Relaxed structures: P4/nmm CaHBr(001) on P42/nmc ZrO2(100)

4 cells of CaHBr(001) on 3 of ZrO2(100), with [110] along [001]; the film is strained by −0.7% and −4.2% in the plane and +3.8% along its normal. The learned potential PET-MAD placed the film on the substrate, for up to three pairs of terminations. DFT then relaxed up to 6 Å on each side of the interface, with the rest of the substrate held and the rest of the film rigid, and the same atoms of each slab alone.

The interface (24 Br, 24 Ca, 24 H, 66 O and 33 Zr atoms), relaxed in r2SCAN+rVV10:
171
Lattice="0 5.2012 0 -10.7875 0 0 0 0 56" pbc="T T F"
O -8.991 0.977 6.635
O -5.395 0.977 6.635
O -1.799 0.977 6.635
O -8.99 3.428 6.69
O -5.395 3.428 6.69
O -1.799 3.428 6.69
Zr -7.192 2.107 6.975
Zr -3.596 2.107 6.975
Zr 0 2.107 6.975
Zr -8.989 4.759 8.24
Zr -5.393 4.759 8.24
Zr -1.797 4.759 8.24
O -10.786 0.749 8.494
O -7.19 0.749 8.494
O -3.594 0.749 8.494
O -7.193 3.389 8.527
O -3.597 3.389 8.527
O -0.001 3.389 8.527
O -8.992 4.185 10.304
O -5.396 4.185 10.304
O -1.8 4.185 10.304
O -8.989 1.598 10.459
O -5.393 1.598 10.459
O -1.797 1.598 10.459
Zr -10.785 2.546 10.462
Zr -7.189 2.546 10.462
Zr -3.593 2.546 10.462
Zr -8.99 0 12.146
Zr -5.394 0 12.146
Zr -1.798 0 12.146
O -7.192 1.041 12.146
O -3.596 1.041 12.146
O 0 1.041 12.146
O -7.192 3.642 12.146
O -3.596 3.642 12.146
O 0 3.642 12.146
O -8.99 1.559 13.944
O -5.394 1.559 13.944
O -1.798 1.559 13.944
Zr -7.192 2.601 13.944
Zr -3.596 2.601 13.944
Zr 0 2.601 13.944
O -8.99 4.16 13.944
O -5.394 4.16 13.944
O -1.798 4.16 13.944
Zr -8.99 0 15.742
Zr -5.394 0 15.742
Zr -1.798 0 15.742
O -7.192 1.041 15.742
O -3.596 1.041 15.742
O 0 1.041 15.742
O -7.192 3.642 15.742
O -3.596 3.642 15.742
O 0 3.642 15.742
O -8.99 1.559 17.54
O -5.394 1.559 17.54
O -1.798 1.559 17.54
Zr -7.192 2.601 17.54
Zr -3.596 2.601 17.54
Zr 0 2.601 17.54
O -8.99 4.16 17.54
O -5.394 4.16 17.54
O -1.798 4.16 17.54
Zr -8.99 0 19.338
Zr -5.394 0 19.338
Zr -1.798 0 19.338
O -7.192 1.041 19.338
O -3.596 1.041 19.338
O 0 1.041 19.338
O -7.192 3.642 19.338
O -3.596 3.642 19.338
O 0 3.642 19.338
O -8.989 1.592 21.035
O -5.398 1.589 21.037
O -1.793 1.588 21.038
Zr -10.784 2.55 21.035
Zr -7.194 2.55 21.035
Zr -3.595 2.537 21.026
O -8.99 4.182 21.184
O -5.407 4.177 21.171
O -1.787 4.176 21.171
O -3.596 0.799 22.934
O -3.598 3.439 22.93
O -10.783 0.791 22.985
O -7.197 0.791 22.986
O -10.785 3.426 22.964
O -7.195 3.426 22.964
Zr -8.99 4.793 23.237
Zr -5.396 4.794 23.209
Zr -1.797 4.795 23.206
Zr -7.184 2.143 24.521
Zr -3.597 2.141 24.468
Zr -0.009 2.143 24.521
O -8.991 1.006 24.841
O -5.377 0.994 24.809
O -1.817 0.993 24.81
O -8.99 3.464 24.793
O -5.377 3.463 24.761
O -1.818 3.461 24.754
Br -6.356 2.253 27.649
Br -0.81 2.254 27.648
Br -3.581 4.856 27.632
Br -8.977 4.849 27.763
Ca -3.582 2.254 29.034
Ca -6.291 4.854 29.021
Ca -0.872 4.857 29.032
Ca -8.976 2.252 29.09
H -4.934 0.96 30.331
H -2.231 0.962 30.333
H -4.934 3.546 30.33
H -2.23 3.546 30.332
H -10.343 0.957 30.377
H -7.608 0.955 30.374
H -10.344 3.548 30.376
H -7.608 3.549 30.374
Ca -8.975 4.853 31.65
Ca -3.583 4.854 31.644
Ca -6.277 2.252 31.674
Ca -0.887 2.253 31.677
Br -8.976 2.252 33.028
Br -3.582 2.252 33.028
Br -6.279 4.853 33.028
Br -0.885 4.853 33.028
Br -6.276 2.254 35.8
Br -0.883 2.254 35.8
Br -8.973 4.854 35.8
Br -3.58 4.854 35.8
Ca -8.975 2.253 37.177
Ca -3.581 2.253 37.177
Ca -6.278 4.853 37.177
Ca -0.884 4.853 37.177
H -10.322 0.95 38.503
H -4.928 0.95 38.503
H -7.628 0.951 38.504
H -2.235 0.951 38.504
H -10.325 3.552 38.504
H -7.625 3.55 38.503
H -4.932 3.552 38.504
H -2.231 3.55 38.503
Ca -6.279 2.252 39.828
Ca -0.885 2.252 39.828
Ca -8.976 4.853 39.828
Ca -3.582 4.853 39.828
Br -8.976 2.252 41.204
Br -3.582 2.252 41.204
Br -6.279 4.853 41.204
Br -0.885 4.853 41.204
Br -6.276 2.254 43.976
Br -0.883 2.254 43.976
Br -8.973 4.854 43.976
Br -3.58 4.854 43.976
Ca -8.982 2.255 45.337
Ca -3.588 2.255 45.337
Ca -6.285 4.855 45.337
Ca -0.891 4.855 45.337
H -10.329 0.951 46.657
H -7.631 0.954 46.656
H -4.935 0.951 46.657
H -2.237 0.954 46.656
H -10.328 3.554 46.656
H -7.632 3.551 46.657
H -4.934 3.554 46.656
H -2.239 3.551 46.657
Ca -6.282 2.256 47.971
Ca -0.888 2.256 47.971
Ca -8.979 4.856 47.971
Ca -3.585 4.856 47.971
Br -8.978 2.256 49.376
Br -3.584 2.256 49.376
Br -6.281 4.857 49.376
Br -0.887 4.857 49.376

The strained slab of P4/nmm CaHBr(001) alone (24 Br, 24 Ca and 24 H atoms), relaxed in r2SCAN+rVV10:
72
Lattice="0 5.2012 0 -10.7875 0 0 0 0 35.84" pbc="T T F"
Br -6.279 2.254 7.045
Br -0.885 2.254 7.045
Br -8.975 4.855 7.045
Br -3.582 4.855 7.045
Ca -8.976 2.254 8.448
Ca -3.583 2.254 8.448
Ca -6.28 4.855 8.448
Ca -0.886 4.855 8.448
H -10.324 0.95 9.763
H -4.931 0.95 9.763
H -7.628 0.95 9.764
H -2.234 0.95 9.764
H -10.325 3.551 9.764
H -7.627 3.55 9.763
H -4.931 3.551 9.764
H -2.234 3.55 9.763
Ca -6.278 2.252 11.083
Ca -0.885 2.252 11.083
Ca -8.975 4.852 11.083
Ca -3.582 4.852 11.083
Br -8.973 2.251 12.447
Br -3.579 2.251 12.447
Br -6.276 4.851 12.447
Br -0.882 4.851 12.447
Br -6.274 2.252 15.219
Br -0.88 2.252 15.219
Br -8.971 4.852 15.219
Br -3.577 4.852 15.219
Ca -8.972 2.251 16.596
Ca -3.578 2.251 16.596
Ca -6.275 4.851 16.596
Ca -0.881 4.851 16.596
H -10.319 0.948 17.922
H -7.626 0.949 17.923
H -4.925 0.948 17.922
H -2.232 0.949 17.923
H -10.323 3.55 17.923
H -7.622 3.548 17.922
H -4.929 3.55 17.923
H -2.229 3.548 17.922
Ca -6.276 2.25 19.247
Ca -0.882 2.25 19.247
Ca -8.973 4.851 19.247
Ca -3.579 4.851 19.247
Br -8.973 2.251 20.623
Br -3.579 2.251 20.623
Br -6.276 4.851 20.623
Br -0.882 4.851 20.623
Br -6.274 2.252 23.395
Br -0.88 2.252 23.395
Br -8.971 4.852 23.395
Br -3.577 4.852 23.395
Ca -8.979 2.253 24.756
Ca -3.586 2.253 24.756
Ca -6.282 4.853 24.756
Ca -0.889 4.853 24.756
H -10.327 0.949 26.076
H -4.933 0.949 26.076
H -7.628 0.952 26.075
H -2.235 0.952 26.075
H -7.63 3.55 26.076
H -2.236 3.55 26.076
H -10.325 3.553 26.075
H -4.932 3.553 26.075
Ca -6.279 2.254 27.39
Ca -0.885 2.254 27.39
Ca -8.976 4.854 27.39
Ca -3.582 4.854 27.39
Br -8.975 2.254 28.795
Br -3.582 2.254 28.795
Br -6.278 4.855 28.795
Br -0.885 4.855 28.795
